Relaxed crystal structures

Ca4Co2NiC5 (C2/m), relaxed in r2SCAN:
{"group": "C2/m", "cell": {"a": 11.029, "b": 3.697, "c": 9.835, "beta": 112.35}, "sites": [["Ca", "4i", 0.1004, 0, 0.3999], ["Ca", "4i", 0.2561, 0, 0.8362], ["Co", "4i", 0.459, 0, 0.1608], ["Ni", "2a", 0, 0, 0], ["C", "2b", 0, 0.5, 0], ["C", "4i", 0.328, 0, 0.3883], ["C", "4i", 0.3979, 0, 0.3081]]}

Ca2FeCoB2 (P-4m2), relaxed in r2SCAN:
{"group": "P-4m2", "cell": {"a": 3.615, "c": 8.074}, "sites": [["Ca", "2g", 0, 0.5, 0.2872], ["Fe", "1a", 0, 0, 0], ["Co", "1b", 0.5, 0.5, 0], ["B", "2g", 0, 0.5, 0.9019]]}

Ca2Co2Rh3B4 (Fmmm), relaxed in r2SCAN:
{"group": "Fmmm", "cell": {"a": 5.275, "b": 9.727, "c": 10.811}, "sites": [["Ca", "8i", 0, 0, 0.3543], ["Co", "8f", 0.25, 0.25, 0.25], ["Rh", "4a", 0, 0, 0], ["Rh", "8e", 0.25, 0.25, 0], ["B", "16m", 0, 0.163, 0.1381]]}

Ca2Co2Rh3B4 (Fmmm), relaxed in r2SCAN:
{"group": "Fmmm", "cell": {"a": 5.358, "b": 9.713, "c": 10.894}, "sites": [["Ca", "8i", 0, 0, 0.3557], ["Rh", "8f", 0.25, 0.25, 0.25], ["Rh", "4a", 0, 0, 0], ["Co", "8e", 0.25, 0.25, 0], ["B", "16m", 0, 0.1706, 0.1215]]}

CaCoRu2B2 (Cmmm), relaxed in r2SCAN:
{"group": "Cmmm", "cell": {"a": 5.728, "b": 8.868, "c": 2.982}, "sites": [["Ca", "2a", 0, 0, 0], ["Co", "2c", 0.5, 0, 0.5], ["Ru", "4f", 0.25, 0.25, 0.5], ["B", "4i", 0, 0.3224, 0]]}

Ca2CoRu3B4 (C2), relaxed in r2SCAN:
{"group": "C2", "cell": {"a": 6.168, "b": 9.889, "c": 5.565, "beta": 125.32}, "sites": [["Ca", "2a", 0, 0, 0], ["Ca", "2b", 0, 0.2552, 0.5], ["Co", "2a", 0, 0.372, 0], ["Ru", "2a", 0, 0.6364, 0], ["Ru", "2b", 0, 0.8862, 0.5], ["Ru", "2b", 0, 0.616, 0.5], ["B", "4c", 0.6694, -0.0011, 0.3519], ["B", "4c", 0.3043, 0.2511, 0.1379]]}
